Relaxed point defects in BaTaNbSe4 (Pbcm)

Each is one defect in a periodic cell, named by the atoms that it adds and removes. Nearby atoms may have rearranged, and its site needn't be the most stable one. Unless it was free, the lattice is the bulk crystal's, which may come from another functional.

Se in place of one Ta atom (Ba16Nb16Se65Ta15, charge -3), relaxed in r2SCAN:
112
Lattice="0 0 -14.1515 12.292 0 -7.0758 0 -16.2736 0" pbc="T T T"
Se 12.29 -10.53 -21.194
Se 12.258 -5.71 -21.206
Nb 11.236 -12.206 -19.473
Se 9.275 -2.416 -19.458
Ba 11.09 -8.207 -19.445
Se 6.294 -10.573 -17.757
Se 12.267 -13.876 -17.686
Ta 8.226 -12.255 -17.714
Se 12.272 -5.713 -17.708
Ta 10.236 -4.067 -17.689
Se 6.119 -2.41 -17.669
Se 12.275 -2.419 -17.691
Nb 5.076 -12.11 -16.054
Ba 4.881 -16.226 -15.901
Se 9.127 -13.882 -15.891
Nb 11.239 -12.252 -15.917
Se 9.245 -10.601 -15.932
Ba 7.276 -8.181 -15.885
Se 3.112 -5.719 -15.917
Se 9.271 -5.721 -15.921
Nb 7.161 -4.086 -15.911
Se 9.168 -2.445 -15.92
Ba 11.114 -0.01 -15.926
Se 6.127 -13.828 -14.189
Se 3.133 -12.204 -14.156
Se 12.25 -10.542 -14.182
Se 12.278 -5.717 -14.151
Ta 4.076 -4.065 -14.153
Ta 10.239 -4.068 -14.152
Se 6.115 -2.417 -14.165
Se 12.28 -2.419 -14.156
Se 12.246 -13.865 -14.12
Ta 8.182 -12.205 -14.15
Se 6.128 -10.581 -14.114
Se 6.112 -5.714 -14.143
Ba 1.11 -16.177 -12.464
Ba 7.285 -16.225 -12.419
Se 9.248 -13.809 -12.365
Nb 11.235 -12.152 -12.387
Se 9.122 -10.525 -12.403
Ba 4.882 -8.184 -12.405
Ba 11.109 -8.126 -12.381
Se 3.007 -5.688 -12.39
Se 9.167 -5.688 -12.389
Nb 1.008 -4.039 -12.388
Nb 7.161 -4.047 -12.392
Se 3.112 -2.413 -12.39
Se 9.273 -2.413 -12.387
Nb 5.073 -12.299 -12.254
Se 3 -10.628 -12.153
Se 3.382 -14.348 -11.834
Ta 8.225 -12.159 -10.587
Se 0.032 -10.638 -10.609
Se 6.148 -10.571 -10.594
Se 12.266 -10.528 -10.617
Se 6.119 -5.724 -10.639
Se 12.274 -5.717 -10.615
Ta 4.084 -4.067 -10.625
Ta 10.236 -4.067 -10.616
Se 6.136 -2.436 -10.62
Se 12.273 -2.422 -10.601
Se 6.29 -13.84 -10.544
Ta 2.076 -12.331 -10.466
Ba 4.887 -16.25 -9.003
Ba 11.097 -16.202 -8.863
Ba 1.184 -8.19 -8.878
Se 3.129 -5.716 -8.853
Se 9.149 -13.822 -8.842
Nb 5.118 -12.247 -8.821
Nb 11.237 -12.203 -8.837
Se 3.111 -10.61 -8.813
Se 9.257 -10.543 -8.809
Ba 7.291 -8.159 -8.83
Se 9.274 -5.717 -8.849
Nb 1.013 -4.092 -8.849
Nb 7.158 -4.1 -8.845
Se 3.017 -2.457 -8.847
Se 9.168 -2.445 -8.85
Se 2.992 -13.895 -8.67
Se 6.144 -13.867 -7.067
Se 12.29 -13.876 -7.11
Ta 2.007 -12.202 -7.078
Ta 8.181 -12.209 -7.073
Se 6.149 -10.55 -7.088
Se 6.116 -5.72 -7.05
Ta 4.089 -4.069 -7.077
Ta 10.229 -4.067 -7.075
Se 6.115 -2.414 -7.108
Se 12.259 -2.424 -7.101
Se 2.996 -10.518 -5.477
Ba 7.286 -16.255 -5.332
Ba 1.189 -16.218 -5.282
Se 9.258 -13.875 -5.332
Se 3.107 -13.792 -5.33
Nb 5.124 -12.168 -5.334
Se 9.147 -10.591 -5.305
Se 3.019 -5.681 -5.312
Se 9.166 -5.688 -5.307
Nb 1.013 -4.045 -5.302
Nb 7.158 -4.034 -5.307
Se 3.13 -2.421 -5.306
Ba 4.893 -8.165 -5.156
Ta 2.072 -12.075 -3.683
Se 6.148 -13.847 -3.557
Se 0.033 -13.768 -3.546
Se 6.136 -5.698 -3.537
Ta 4.085 -4.067 -3.53
Se 3.397 -10.04 -2.319
Se 2.996 -13.777 -1.99
Nb 1.008 -4.094 -1.764
Se 3.007 -2.445 -1.772
Ba 1.111 -8.232 -1.687

Se in place of one Ta atom (Ba16Nb16Se65Ta15, charge -5, atomic moments summing to 1.5 μB), relaxed in r2SCAN:
112
Lattice="0 0 -14.1515 12.292 0 -7.0758 0 -16.2736 0" pbc="T T T"
Nb 11.109 -12.178 -19.504
Ba 11.042 -8.191 -19.504
Se 9.297 -2.416 -19.455
Se 9.167 -5.684 -19.423
Ta 8.163 -12.345 -17.709
Se 12.274 -5.721 -17.705
Se 6.162 -5.64 -17.672
Ta 10.259 -4.047 -17.673
Se 6.162 -2.397 -17.689
Se 6.134 -10.758 -17.604
Nb 5.035 -12.485 -15.971
Se 4.431 -8.273 -15.959
Se 9.153 -13.97 -15.922
Nb 11.243 -12.29 -15.923
Se 9.204 -10.717 -15.934
Ba 7.402 -8.192 -15.858
Se 9.295 -5.677 -15.904
Se 3.036 -5.558 -15.896
Nb 7.188 -4.043 -15.894
Se 9.212 -2.412 -15.894
Ba 5.05 -0.058 -15.911
Ba 11.213 -0.009 -15.929
Se 2.878 -11.161 -15.756
Ta 8.159 -12.331 -14.155
Se 6.099 -10.777 -14.23
Se 12.235 -10.559 -14.167
Se 6.121 -13.981 -14.116
Se 12.277 -13.885 -14.117
Se 0.001 -5.721 -14.146
Se 6.138 -5.658 -14.132
Se 12.283 -5.737 -14.104
Ta 10.264 -4.06 -14.122
Ta 4.086 -4.019 -14.138
Se 6.155 -2.407 -14.107
Ba 4.824 -8.294 -12.707
Ba 1.187 -16.142 -12.536
Se 9.245 -13.869 -12.351
Nb 11.212 -12.196 -12.392
Se 2.966 -10.73 -12.368
Se 9.086 -10.579 -12.444
Se 3.037 -5.68 -12.39
Se 9.178 -5.709 -12.381
Nb 1.021 -4.043 -12.378
Nb 7.178 -4.045 -12.355
Ba 7.317 -16.259 -12.321
Nb 5.139 -12.291 -12.327
Ba 11.108 -8.182 -12.262
Se 3.123 -2.402 -12.346
Se 9.292 -2.431 -12.348
Se 3.226 -14.022 -12.15
Se 0.003 -13.843 -10.672
Se 6.098 -5.757 -10.66
Se 6.183 -13.869 -10.556
Se 12.181 -13.857 -10.61
Ta 8.149 -12.2 -10.618
Se -0.001 -10.625 -10.63
Se 6.107 -10.558 -10.636
Se 12.286 -10.63 -10.577
Ta 4.086 -4.082 -10.598
Ta 10.234 -4.102 -10.586
Se 6.13 -2.453 -10.576
Se 0.017 -2.417 -10.607
Se 12.225 -2.409 -10.593
Ta 2.109 -12.251 -10.54
Ba 4.859 -16.271 -8.937
Se 9.048 -13.866 -8.85
Ba 1.148 -8.196 -8.883
Ba 11.052 -16.224 -8.782
Se 2.973 -13.859 -8.756
Nb 5.086 -12.228 -8.826
Nb 11.107 -12.237 -8.833
Se 3.092 -10.576 -8.791
Se 9.158 -10.554 -8.849
Ba 7.165 -8.179 -8.837
Se 9.259 -5.768 -8.824
Se 3.122 -5.738 -8.829
Nb 1.011 -4.108 -8.823
Nb 7.144 -4.144 -8.833
Se 3.012 -2.477 -8.822
Se 9.15 -2.485 -8.83
Se 6.114 -13.885 -7.099
Se 12.24 -13.819 -7.097
Ta 1.996 -12.203 -7.067
Ta 8.126 -12.217 -7.068
Se 12.115 -10.489 -7.083
Ta 4.087 -4.09 -7.056
Ta 10.234 -4.093 -7.061
Se 6.108 -2.439 -7.116
Se 6.094 -10.562 -7.036
Se 6.109 -5.747 -7.006
Se 0.014 -2.419 -7.044
Se 12.23 -2.403 -7.046
Se 3.109 -13.876 -5.423
Se 9.221 -13.903 -5.355
Ba 7.304 -0.017 -5.402
Nb 5.102 -12.258 -5.318
Se 2.975 -10.621 -5.261
Se 9.018 -10.574 -5.251
Se 3.042 -5.683 -5.255
Nb 1.022 -4.049 -5.266
Nb 7.176 -4.02 -5.307
Se 3.138 -2.418 -5.305
Ba 1.224 -16.222 -5.118
Ba 4.922 -8.208 -4.961
Se 6.143 -13.998 -3.612
Ta 2.023 -12.381 -3.592
Se 0.01 -5.723 -3.487
Ta 4.094 -4.019 -3.499
Se 2.914 -14.303 -2.052
Ba 1.416 -8.361 -1.704
Nb 0.974 -4.005 -1.74
Se 2.998 -2.365 -1.744

Se in place of one Ta atom (Ba16Nb16Se65Ta15, charge -2, atomic moments summing to 0.6 μB), relaxed in r2SCAN:
112
Lattice="0 0 -14.1515 12.292 0 -7.0758 0 -16.2736 0" pbc="T T T"
Se 12.278 -10.551 -21.2
Nb 11.231 -12.209 -19.481
Ba 11.088 -8.188 -19.463
Se 9.275 -2.416 -19.46
Se 6.291 -10.569 -17.757
Se 12.271 -13.878 -17.689
Ta 8.22 -12.251 -17.706
Se 12.269 -5.718 -17.707
Ta 10.236 -4.068 -17.69
Se 6.12 -2.412 -17.67
Se 12.276 -2.422 -17.692
Nb 5.082 -12.108 -16.053
Ba 4.893 -16.238 -15.905
Se 9.129 -13.88 -15.891
Nb 11.241 -12.251 -15.919
Se 9.247 -10.599 -15.93
Ba 7.279 -8.173 -15.884
Se 3.112 -5.715 -15.92
Se 9.272 -5.72 -15.922
Nb 7.161 -4.087 -15.911
Se 9.166 -2.448 -15.922
Ba 11.109 -0.021 -15.928
Se 6.132 -13.829 -14.191
Se 3.141 -12.211 -14.155
Se 12.249 -10.543 -14.183
Ta 4.076 -4.066 -14.153
Ta 10.238 -4.067 -14.153
Se 6.114 -2.419 -14.165
Se 12.28 -2.42 -14.159
Se 12.245 -13.862 -14.12
Ta 8.186 -12.204 -14.149
Se 6.131 -10.581 -14.113
Se 6.112 -5.714 -14.142
Se 12.278 -5.714 -14.149
Ba 1.125 -16.189 -12.461
Ba 7.284 -16.232 -12.418
Se 9.249 -13.81 -12.364
Nb 11.238 -12.153 -12.385
Se 9.126 -10.527 -12.401
Ba 4.892 -8.174 -12.399
Ba 11.107 -8.114 -12.381
Se 3.008 -5.691 -12.39
Se 9.165 -5.687 -12.389
Nb 1.008 -4.044 -12.387
Nb 7.16 -4.047 -12.392
Se 3.113 -2.419 -12.39
Se 9.272 -2.415 -12.388
Nb 5.084 -12.302 -12.255
Se 3.008 -10.637 -12.157
Se 3.388 -14.345 -11.827
Ta 8.222 -12.161 -10.592
Se 0.034 -10.638 -10.613
Se 6.15 -10.571 -10.593
Se 12.267 -10.525 -10.613
Se 6.12 -5.723 -10.639
Se 12.275 -5.713 -10.615
Ta 4.085 -4.07 -10.624
Ta 10.235 -4.066 -10.616
Se 6.135 -2.439 -10.62
Se 12.269 -2.417 -10.602
Se 6.29 -13.841 -10.542
Ta 2.083 -12.338 -10.473
Ba 4.889 -16.259 -9.006
Ba 1.182 -8.176 -8.869
Se 3.131 -5.717 -8.851
Nb 1.012 -4.094 -8.851
Se 9.164 -2.447 -8.85
Ba 11.09 -16.219 -8.847
Se 9.145 -13.821 -8.843
Nb 5.124 -12.243 -8.82
Nb 11.231 -12.201 -8.83
Se 3.106 -10.615 -8.817
Se 9.246 -10.545 -8.812
Ba 7.286 -8.147 -8.828
Se 9.274 -5.718 -8.85
Nb 7.157 -4.102 -8.844
Se 3.016 -2.459 -8.849
Se 3 -13.888 -8.669
Se 6.145 -13.869 -7.068
Se 12.278 -13.857 -7.105
Ta 1.998 -12.202 -7.08
Ta 8.174 -12.207 -7.072
Se 6.148 -10.545 -7.085
Se 12.259 -5.709 -7.059
Ta 4.089 -4.068 -7.077
Ta 10.228 -4.067 -7.076
Se 6.114 -2.415 -7.109
Se 12.259 -2.425 -7.097
Se 6.114 -5.72 -7.048
Se 3.002 -10.526 -5.479
Ba 7.283 -16.266 -5.328
Ba 1.183 -16.23 -5.287
Se 9.246 -13.869 -5.325
Se 3.102 -13.787 -5.328
Nb 5.13 -12.169 -5.335
Se 9.145 -10.59 -5.3
Se 3.015 -5.677 -5.311
Se 9.163 -5.687 -5.309
Nb 1.013 -4.04 -5.301
Nb 7.157 -4.033 -5.308
Se 3.131 -2.417 -5.307
Ba 4.886 -8.153 -5.149
Ta 2.075 -12.07 -3.676
Se 6.149 -13.844 -3.556
Se 0.032 -13.769 -3.541
Se 6.135 -5.697 -3.537
Ta 4.085 -4.065 -3.531
Se 3.394 -10.051 -2.326
Se 3.005 -13.774 -1.995
Nb 1.008 -4.09 -1.765
Se 3.008 -2.443 -1.771
Ba 1.123 -8.219 -1.692

Se in place of one Ta atom (Ba16Nb16Se65Ta15, charge -4, atomic moments summing to 0.7 μB), relaxed in r2SCAN:
112
Lattice="0 0 -14.1515 12.292 0 -7.0758 0 -16.2736 0" pbc="T T T"
Se 12.289 -5.717 -21.219
Nb 11.125 -12.18 -19.497
Ba 11.037 -8.176 -19.492
Se 9.296 -2.417 -19.454
Se 9.164 -5.682 -19.424
Ta 8.164 -12.341 -17.699
Se 12.29 -10.624 -17.701
Se 12.273 -5.718 -17.705
Se 6.157 -5.641 -17.673
Ta 10.257 -4.049 -17.673
Se 6.161 -2.401 -17.69
Se 6.132 -10.757 -17.607
Nb 5.032 -12.489 -15.981
Se 4.391 -8.307 -15.978
Se 9.152 -13.967 -15.919
Nb 11.241 -12.287 -15.919
Se 9.202 -10.707 -15.931
Ba 7.378 -8.18 -15.863
Se 9.293 -5.682 -15.906
Se 3.039 -5.555 -15.895
Nb 7.186 -4.048 -15.894
Se 9.208 -2.417 -15.894
Ba 5.052 -0.07 -15.909
Ba 11.204 -0.022 -15.926
Se 2.889 -11.159 -15.765
Ta 8.157 -12.326 -14.158
Se 6.088 -10.782 -14.224
Se 12.237 -10.556 -14.168
Se 6.117 -13.977 -14.108
Se 12.277 -13.884 -14.116
Se 6.133 -5.662 -14.134
Se 12.284 -5.735 -14.105
Ta 10.261 -4.064 -14.124
Ta 4.084 -4.017 -14.136
Se 6.156 -2.411 -14.107
Ba 4.811 -8.283 -12.705
Ba 1.192 -16.152 -12.538
Se 9.247 -13.863 -12.355
Nb 11.219 -12.193 -12.392
Se 2.971 -10.748 -12.358
Se 9.09 -10.578 -12.447
Se 3.033 -5.677 -12.389
Se 9.175 -5.709 -12.381
Nb 1.02 -4.04 -12.377
Nb 7.176 -4.05 -12.356
Nb 5.131 -12.295 -12.323
Ba 11.105 -8.164 -12.27
Se 3.124 -2.401 -12.344
Se 9.291 -2.436 -12.349
Ba 7.324 0 -12.321
Se 3.241 -14.038 -12.117
Se 0 -13.849 -10.665
Se 6.095 -5.759 -10.66
Se 6.196 -13.865 -10.552
Se 12.182 -13.854 -10.609
Ta 8.156 -12.196 -10.622
Se 6.11 -10.561 -10.638
Ta 4.085 -4.081 -10.598
Ta 10.233 -4.102 -10.587
Se 6.131 -2.456 -10.578
Se 0.015 -2.417 -10.607
Se 12.224 -2.409 -10.595
Ta 2.102 -12.257 -10.531
Se 9.072 -13.847 -8.852
Ba 1.151 -8.184 -8.879
Ba 4.856 -0.008 -8.945
Ba 11.05 -16.244 -8.782
Nb 5.094 -12.227 -8.823
Nb 11.141 -12.222 -8.834
Se 3.093 -10.58 -8.79
Se 9.165 -10.562 -8.85
Ba 7.173 -8.169 -8.841
Se 9.261 -5.768 -8.823
Se 3.123 -5.737 -8.83
Nb 1.01 -4.108 -8.824
Nb 7.143 -4.146 -8.835
Se 3.01 -2.478 -8.822
Se 9.145 -2.486 -8.831
Se 2.979 -13.858 -8.747
Se 6.121 -13.89 -7.103
Se 12.225 -13.812 -7.097
Ta 1.993 -12.203 -7.066
Ta 8.126 -12.215 -7.068
Se 12.108 -10.486 -7.077
Ta 4.087 -4.09 -7.057
Ta 10.231 -4.091 -7.061
Se 6.108 -2.441 -7.119
Se 6.099 -10.559 -7.036
Se 6.109 -5.748 -7.009
Se 0.011 -2.422 -7.045
Se 12.228 -2.402 -7.045
Se 3.112 -13.878 -5.425
Ba 7.304 -0.031 -5.404
Se 9.219 -13.895 -5.349
Nb 5.108 -12.261 -5.323
Se 2.981 -10.623 -5.267
Se 3.04 -5.68 -5.256
Nb 1.022 -4.047 -5.267
Nb 7.174 -4.022 -5.308
Se 3.139 -2.418 -5.307
Se 9.028 -10.583 -5.249
Ba 1.225 -16.235 -5.129
Ba 4.918 -8.196 -4.974
Se 6.15 -14.001 -3.615
Ta 2.032 -12.375 -3.596
Se 0.002 -10.623 -3.501
Se 0.01 -5.72 -3.488
Ta 4.093 -4.017 -3.499
Se 2.931 -14.295 -2.062
Ba 1.386 -8.319 -1.697
Nb 0.973 -4.004 -1.739
Se 2.996 -2.363 -1.743

Se in place of one Ta atom (Ba16Nb16Se65Ta15, charge -6, atomic moments summing to 0.8 μB), relaxed in r2SCAN:
112
Lattice="0 0 -14.1515 12.292 0 -7.0758 0 -16.2736 0" pbc="T T T"
Nb 11.135 -12.173 -19.476
Ba 11.033 -8.218 -19.488
Se 9.301 -2.416 -19.453
Se 9.173 -5.683 -19.423
Se 12.275 -13.856 -17.729
Ta 8.165 -12.355 -17.715
Se 12.27 -10.612 -17.691
Se 12.276 -5.717 -17.706
Se 6.163 -5.638 -17.676
Ta 10.261 -4.047 -17.671
Se 6.164 -2.393 -17.694
Se 6.144 -10.759 -17.615
Nb 5.039 -12.49 -16
Se 4.433 -8.271 -15.976
Se 9.144 -13.978 -15.913
Nb 11.236 -12.292 -15.917
Se 9.194 -10.724 -15.93
Ba 7.404 -8.198 -15.87
Se 9.293 -5.677 -15.901
Se 3.036 -5.558 -15.895
Nb 7.188 -4.041 -15.896
Se 9.213 -2.412 -15.892
Ba 5.058 -0.055 -15.908
Ba 11.21 -0.004 -15.915
Se 2.882 -11.19 -15.757
Ta 8.147 -12.333 -14.152
Se 6.085 -10.782 -14.233
Se 12.236 -10.559 -14.164
Se 6.095 -13.971 -14.108
Se 12.275 -13.884 -14.111
Se 0.001 -5.721 -14.14
Se 6.14 -5.655 -14.134
Se 12.284 -5.74 -14.105
Ta 10.264 -4.061 -14.12
Ta 4.086 -4.017 -14.138
Se 6.156 -2.405 -14.106
Ba 4.838 -8.295 -12.708
Ba 1.18 -16.127 -12.519
Se 9.24 -13.867 -12.352
Nb 11.207 -12.194 -12.387
Se 2.968 -10.685 -12.359
Se 9.079 -10.579 -12.443
Se 3.039 -5.678 -12.389
Se 9.179 -5.71 -12.379
Nb 1.023 -4.039 -12.376
Nb 7.179 -4.044 -12.353
Ba 7.312 -16.251 -12.322
Nb 5.116 -12.271 -12.308
Ba 11.111 -8.191 -12.263
Se 3.123 -2.397 -12.346
Se 9.292 -2.429 -12.346
Se 3.2 -13.994 -12.18
Se 6.098 -5.756 -10.657
Se 6.176 -13.868 -10.56
Se 12.175 -13.857 -10.608
Ta 8.147 -12.202 -10.614
Se 6.109 -10.551 -10.629
Se 12.286 -10.632 -10.571
Ta 4.086 -4.078 -10.597
Ta 10.236 -4.101 -10.585
Se 0.015 -2.414 -10.603
Se 6.13 -2.449 -10.574
Se 12.227 -2.409 -10.591
Ta 2.057 -12.237 -10.547
Ba 4.853 -16.26 -8.933
Se 9.048 -13.874 -8.853
Ba 1.154 -8.213 -8.903
Ba 11.06 -16.215 -8.772
Se 2.958 -13.86 -8.783
Nb 5.082 -12.231 -8.833
Nb 11.108 -12.244 -8.822
Se 3.093 -10.574 -8.803
Se 9.163 -10.556 -8.846
Ba 7.17 -8.185 -8.827
Se 9.26 -5.767 -8.822
Se 3.121 -5.734 -8.83
Nb 1.01 -4.105 -8.822
Nb 7.146 -4.141 -8.833
Se 3.012 -2.474 -8.821
Se 9.153 -2.482 -8.829
Se 6.116 -13.885 -7.103
Se 12.251 -13.818 -7.096
Ta 2.003 -12.202 -7.082
Ta 8.139 -12.224 -7.069
Se 12.141 -10.503 -7.074
Ta 4.087 -4.087 -7.056
Ta 10.236 -4.09 -7.06
Se 6.109 -2.436 -7.115
Se 6.101 -10.571 -7.037
Se 6.11 -5.746 -7.007
Se 0.014 -2.419 -7.039
Se 12.233 -2.399 -7.043
Se 3.111 -13.878 -5.444
Se 9.245 -13.908 -5.354
Ba 7.325 -0.007 -5.417
Nb 5.103 -12.262 -5.319
Se 2.976 -10.623 -5.268
Se 3.046 -5.682 -5.254
Nb 1.022 -4.051 -5.264
Nb 7.18 -4.02 -5.308
Se 3.136 -2.418 -5.304
Se 9.027 -10.589 -5.248
Ba 1.229 -16.213 -5.109
Ba 4.932 -8.216 -4.972
Se 6.151 -14.012 -3.623
Ta 2.019 -12.389 -3.608
Se 0.011 -5.726 -3.483
Ta 4.096 -4.017 -3.497
Se 2.917 -14.323 -2.085
Ba 1.421 -8.381 -1.685
Nb 0.974 -4.004 -1.737
Se 3 -2.362 -1.743

Se in place of one Nb atom (Ba16Nb15Se65Ta16, charge +1), loosely relaxed in r2SCAN:
112
Lattice="0 0 -14.1515 12.292 0 -7.0758 0 -16.2736 0" pbc="T T T"
Se 9.242 -13.814 -19.462
Nb 11.243 -12.182 -19.462
Ba 11.119 -8.126 -19.393
Se 9.191 -5.678 -19.438
Se 9.32 -2.466 -19.425
Se 12.273 -13.866 -17.706
Ta 8.167 -12.21 -17.692
Se 12.284 -10.578 -17.67
Se 12.275 -2.476 -17.66
Se 6.162 -2.426 -17.668
Se 12.284 -5.734 -17.642
Ta 10.259 -4.093 -17.597
Ba 4.944 -16.26 -15.933
Se 9.122 -13.871 -15.929
Nb 5.09 -12.241 -15.93
Nb 11.24 -12.247 -15.927
Se 3.099 -10.592 -15.912
Se 9.246 -10.603 -15.919
Ba 7.33 -8.185 -15.936
Se 3.162 -5.697 -15.888
Se 9.283 -5.739 -15.868
Nb 7.189 -4.107 -15.909
Se 9.177 -2.465 -15.894
Ba 11.107 -0.04 -15.912
Ta 2.012 -12.212 -14.154
Ta 8.168 -12.222 -14.159
Se 6.132 -10.585 -14.17
Se 12.274 -10.567 -14.175
Se 6.225 -2.394 -14.185
Se 6.123 -13.855 -14.148
Se 12.272 -13.851 -14.141
Se 6.191 -5.729 -14.128
Ta 10.271 -4.071 -14.133
Ta 4.239 -4.031 -14.105
Se 1.635 -4 -13.31
Ba 7.332 -16.224 -12.396
Se 3.082 -13.843 -12.388
Se 9.25 -13.822 -12.377
Nb 5.084 -12.192 -12.387
Nb 11.238 -12.172 -12.392
Se 2.971 -10.567 -12.381
Se 9.108 -10.564 -12.389
Ba 4.998 -8.193 -12.396
Ba 11.078 -8.161 -12.394
Se 9.202 -5.684 -12.385
Nb 7.224 -4.029 -12.394
Se 9.324 -2.398 -12.392
Ba 1.151 -0.033 -12.374
Se 3.425 -2.279 -12.279
Se 3.214 -5.645 -12.244
Se 6.125 -13.854 -10.623
Se 12.284 -13.829 -10.639
Ta 2.019 -12.223 -10.618
Ta 8.161 -12.207 -10.617
Se 6.124 -10.576 -10.6
Se 12.273 -10.556 -10.605
Se 6.213 -5.715 -10.63
Ta 10.275 -4.061 -10.638
Se 6.27 -2.399 -10.574
Ta 4.248 -4.012 -10.543
Ba 11.056 -16.218 -8.952
Se 3.089 -10.6 -8.851
Se 9.271 -5.732 -8.921
Se 9.166 -2.439 -8.893
Se 2.971 -13.864 -8.84
Se 9.107 -13.837 -8.836
Nb 5.088 -12.242 -8.844
Nb 11.24 -12.229 -8.847
Se 9.241 -10.588 -8.846
Ba 7.318 -8.181 -8.821
Ba 1.186 -8.136 -8.834
Se 3.156 -5.674 -8.83
Nb 0.997 -4.1 -8.797
Nb 7.199 -4.101 -8.83
Se 3.019 -2.451 -8.825
Ba 4.948 -0.004 -8.846
Se 12.127 -5.753 -7.175
Ta 10.161 -4.078 -7.153
Se 12.107 -2.366 -7.197
Se 6.13 -13.853 -7.059
Se 12.269 -13.862 -7.07
Ta 2.016 -12.208 -7.081
Ta 8.16 -12.196 -7.073
Se 6.118 -10.565 -7.086
Se 12.273 -10.56 -7.082
Se 6.148 -5.718 -7.053
Ta 4.125 -4.055 -7.058
Se 0.009 -2.419 -7.056
Se 6.164 -2.415 -7.071
Se 0.011 -5.72 -7.02
Ba 7.362 -16.258 -5.301
Ba 1.212 -16.234 -5.324
Se 3.098 -13.811 -5.304
Nb 5.093 -12.177 -5.311
Se 2.971 -10.552 -5.314
Se 9.126 -10.552 -5.301
Ba 4.946 -8.144 -5.302
Se 3.058 -5.675 -5.289
Nb 1.051 -4.037 -5.293
Nb 7.187 -4.049 -5.293
Se 3.174 -2.411 -5.285
Se 6.13 -13.852 -3.559
Se 0.006 -5.728 -3.581
Se 0.004 -2.4 -3.563
Ta 2.023 -12.195 -3.541
Se 6.128 -10.569 -3.529
Se 6.148 -5.723 -3.541
Ta 4.129 -4.064 -3.521
Se 2.966 -13.853 -1.774
Ba 1.191 -8.169 -1.774
Nb 0.969 -4.082 -1.827
Se 3.045 -2.441 -1.762

Se in place of one Nb atom (Ba16Nb15Se65Ta16, charge -1), relaxed in r2SCAN:
112
Lattice="0 0 -14.1515 12.292 0 -7.0758 0 -16.2736 0" pbc="T T T"
Nb 11.232 -12.198 -19.483
Ba 11.122 -8.117 -19.426
Se 9.159 -5.732 -19.403
Se 9.314 -2.506 -19.427
Se 12.275 -13.889 -17.745
Ta 8.152 -12.23 -17.709
Se 12.261 -10.583 -17.686
Se 6.128 -5.737 -17.663
Se 12.287 -2.493 -17.65
Se 6.173 -2.433 -17.651
Ta 10.279 -4.125 -17.612
Se 9.108 -13.881 -15.935
Nb 11.228 -12.263 -15.949
Nb 5.078 -12.249 -15.937
Se 9.228 -10.612 -15.946
Ba 7.318 -8.163 -15.893
Se 9.315 -5.769 -15.859
Nb 7.231 -4.125 -15.915
Se 9.219 -2.489 -15.904
Ba 11.122 -0.051 -15.943
Ba 4.935 -0.021 -15.858
Se 3.194 -5.641 -15.773
Se 12.259 -13.864 -14.152
Ta 1.99 -12.224 -14.172
Ta 8.146 -12.213 -14.174
Se 6.099 -10.565 -14.172
Se 12.251 -10.57 -14.195
Se 6.356 -2.39 -14.222
Se 6.109 -13.846 -14.144
Se 6.147 -5.661 -14.103
Ta 10.286 -4.087 -14.119
Ta 4.253 -3.838 -14.033
Se 1.694 -3.787 -13.274
Ba 7.255 -16.269 -12.368
Se 3.039 -13.841 -12.4
Se 9.209 -13.825 -12.393
Nb 5.049 -12.181 -12.402
Nb 11.216 -12.181 -12.408
Se 2.936 -10.559 -12.406
Se 9.098 -10.556 -12.41
Ba 11.087 -8.154 -12.38
Ba 4.871 -8.099 -12.403
Se 9.2 -5.704 -12.38
Nb 7.263 -4.012 -12.366
Se 9.361 -2.398 -12.366
Ba 1.238 -0.236 -12.437
Se 3.219 -5.402 -12.212
Se 3.938 -1.673 -12.184
Se 12.26 -13.847 -10.655
Se 6.105 -13.824 -10.644
Ta 1.996 -12.218 -10.634
Ta 8.138 -12.192 -10.636
Se 12.258 -10.574 -10.612
Se 6.091 -10.547 -10.631
Se 0.029 -5.726 -10.601
Se 6.192 -5.691 -10.62
Ta 10.279 -4.1 -10.62
Ta 4.323 -3.871 -10.516
Se 6.425 -2.42 -10.469
Ba 11.025 -16.246 -8.957
Ba 4.908 -0.035 -8.989
Se 2.958 -13.856 -8.857
Se 9.08 -13.845 -8.865
Nb 5.069 -12.227 -8.861
Nb 11.221 -12.248 -8.858
Se 3.064 -10.59 -8.863
Se 9.223 -10.595 -8.854
Ba 1.18 -8.103 -8.85
Se 9.263 -5.785 -8.913
Se 3.189 -5.645 -8.871
Ba 7.288 -8.182 -8.842
Nb 7.229 -4.151 -8.788
Nb 1.016 -4.11 -8.796
Se 9.198 -2.511 -8.838
Se 3.016 -2.437 -8.768
Se 12.059 -5.983 -7.278
Se 12.041 -2.407 -7.206
Se 6.1 -13.87 -7.089
Se 12.261 -13.891 -7.077
Ta 1.997 -12.209 -7.095
Ta 8.137 -12.212 -7.09
Se 6.104 -10.57 -7.093
Se 12.261 -10.574 -7.113
Ta 10.169 -4.178 -7.117
Se 6.161 -2.433 -7.063
Se 6.134 -5.755 -7.025
Se 0.033 -5.731 -7.016
Ta 4.126 -4.072 -7.033
Se 0.016 -2.429 -7.05
Ba 1.204 -16.271 -5.307
Se 3.078 -13.822 -5.326
Se 9.225 -13.835 -5.331
Nb 5.079 -12.191 -5.322
Se 2.958 -10.561 -5.323
Se 9.115 -10.572 -5.319
Ba 4.948 -8.153 -5.287
Nb 7.177 -4.075 -5.274
Nb 1.062 -4.048 -5.283
Se 3.183 -2.422 -5.263
Ba 7.335 -0.016 -5.32
Se 3.063 -5.688 -5.249
Se 6.109 -13.876 -3.564
Ta 2.006 -12.213 -3.557
Se 0.027 -5.736 -3.581
Se 6.123 -10.579 -3.533
Ta 4.129 -4.059 -3.483
Se 0.014 -2.442 -3.524
Se 2.957 -13.87 -1.789
Se 3.083 -10.613 -1.78
Ba 1.236 -8.132 -1.816
Se 3.001 -2.404 -1.768
Nb 0.955 -4.132 -1.746
